Relaxed structures: P-421c Pd4Se(001) on Pa-3 PdAs2(100)

5 cells of Pd4Se(001) on 4 of PdAs2(100), with [120] along [010]; the film is strained by +2.3% and +2.3% in the plane and −2.6% along its normal. The learned potential PET-MAD placed the film on the substrate, for up to three pairs of terminations. DFT then relaxed up to 6 Å on each side of the interface, with the rest of the substrate held and the rest of the film rigid, and the same atoms of each slab alone.

The strained slab of P-421c Pd4Se(001) alone (100 Pd and 25 Se atoms), relaxed in r2SCAN+rVV10:
125
Lattice="12.0201 0 0 0 12.0201 0 0 0 25.92" pbc="T T F"
Se 2.299 1.004 6.638
Se 7.104 3.409 6.638
Se 11.908 5.817 6.638
Se 4.696 8.221 6.638
Se 9.508 10.621 6.639
Pd 9.682 0.863 7.577
Pd 6.924 1.149 7.576
Pd 2.47 3.266 7.577
Pd 11.734 3.555 7.576
Pd 7.279 5.671 7.577
Pd 4.522 5.96 7.576
Pd 0.065 8.077 7.578
Pd 9.327 8.36 7.576
Pd 4.877 10.482 7.577
Pd 2.119 10.764 7.577
Pd 0.669 0.993 8.443
Pd 3.922 1.022 8.447
Pd 5.476 3.397 8.443
Pd 8.73 3.425 8.445
Pd 1.517 5.83 8.443
Pd 10.283 5.8 8.446
Pd 3.072 8.204 8.446
Pd 6.325 8.234 8.444
Pd 7.881 10.608 8.445
Pd 11.133 10.638 8.447
Se 10.709 2.208 9.35
Se 3.496 4.613 9.35
Se 8.303 7.016 9.352
Se 1.092 9.421 9.352
Se 5.901 11.824 9.353
Pd 9.461 0.19 10.24
Pd 7.148 1.823 10.238
Pd 2.249 2.594 10.239
Pd 11.956 4.226 10.238
Pd 7.057 4.997 10.239
Pd 4.745 6.63 10.239
Pd 11.866 7.4 10.239
Pd 9.553 9.033 10.239
Pd 4.653 9.806 10.239
Pd 2.34 11.439 10.238
Pd 4.647 0.802 11.247
Pd 11.962 1.21 11.245
Pd 9.456 3.205 11.246
Pd 4.75 3.615 11.245
Pd 2.244 5.609 11.246
Pd 9.558 6.018 11.246
Pd 7.051 8.014 11.247
Pd 2.346 8.422 11.246
Pd 11.86 10.418 11.247
Pd 7.154 10.826 11.246
Se 2.294 1.005 12.112
Se 7.102 3.409 12.112
Se 11.91 5.813 12.112
Se 4.698 8.217 12.112
Se 9.506 10.621 12.112
Pd 9.716 0.931 12.969
Pd 6.896 1.079 12.97
Pd 2.503 3.335 12.969
Pd 11.704 3.483 12.97
Pd 7.311 5.739 12.969
Pd 4.492 5.887 12.97
Pd 0.099 8.143 12.969
Pd 9.3 8.291 12.97
Pd 4.907 10.547 12.969
Pd 2.088 10.695 12.97
Pd 0.678 0.978 14.021
Pd 3.907 1.031 14.022
Pd 5.486 3.382 14.021
Pd 8.715 3.435 14.022
Pd 1.503 5.839 14.022
Pd 10.294 5.786 14.021
Pd 3.082 8.19 14.021
Pd 6.311 8.243 14.022
Pd 7.89 10.594 14.021
Pd 11.119 10.647 14.022
Se 10.708 2.208 14.842
Se 3.496 4.612 14.842
Se 8.304 7.016 14.842
Se 1.092 9.42 14.842
Se 5.9 11.824 14.842
Pd 9.479 0.184 15.74
Pd 7.13 1.827 15.739
Pd 2.267 2.588 15.74
Pd 11.938 4.231 15.739
Pd 7.075 4.992 15.74
Pd 4.726 6.636 15.739
Pd 11.883 7.396 15.74
Pd 9.534 9.04 15.739
Pd 4.671 9.8 15.74
Pd 2.322 11.444 15.739
Pd 4.667 0.757 16.724
Pd 11.94 1.261 16.722
Pd 9.475 3.161 16.724
Pd 4.728 3.665 16.722
Pd 2.263 5.565 16.724
Pd 9.536 6.069 16.722
Pd 7.071 7.969 16.724
Pd 2.324 8.473 16.722
Pd 11.879 10.373 16.724
Pd 7.132 10.877 16.722
Se 2.295 1.002 17.733
Se 7.103 3.406 17.733
Se 11.911 5.81 17.733
Se 4.699 8.214 17.733
Se 9.507 10.618 17.733
Pd 9.768 0.925 18.517
Pd 6.841 1.076 18.521
Pd 2.556 3.329 18.517
Pd 11.649 3.48 18.521
Pd 7.364 5.733 18.517
Pd 4.437 5.884 18.521
Pd 0.152 8.137 18.517
Pd 9.245 8.288 18.521
Pd 4.96 10.541 18.517
Pd 2.033 10.692 18.521
Pd 0.469 1.029 19.311
Pd 4.118 0.964 19.317
Pd 5.277 3.433 19.311
Pd 8.926 3.368 19.317
Pd 1.714 5.772 19.317
Pd 10.085 5.837 19.311
Pd 2.873 8.241 19.311
Pd 6.522 8.176 19.317
Pd 7.681 10.645 19.311
Pd 11.33 10.58 19.317
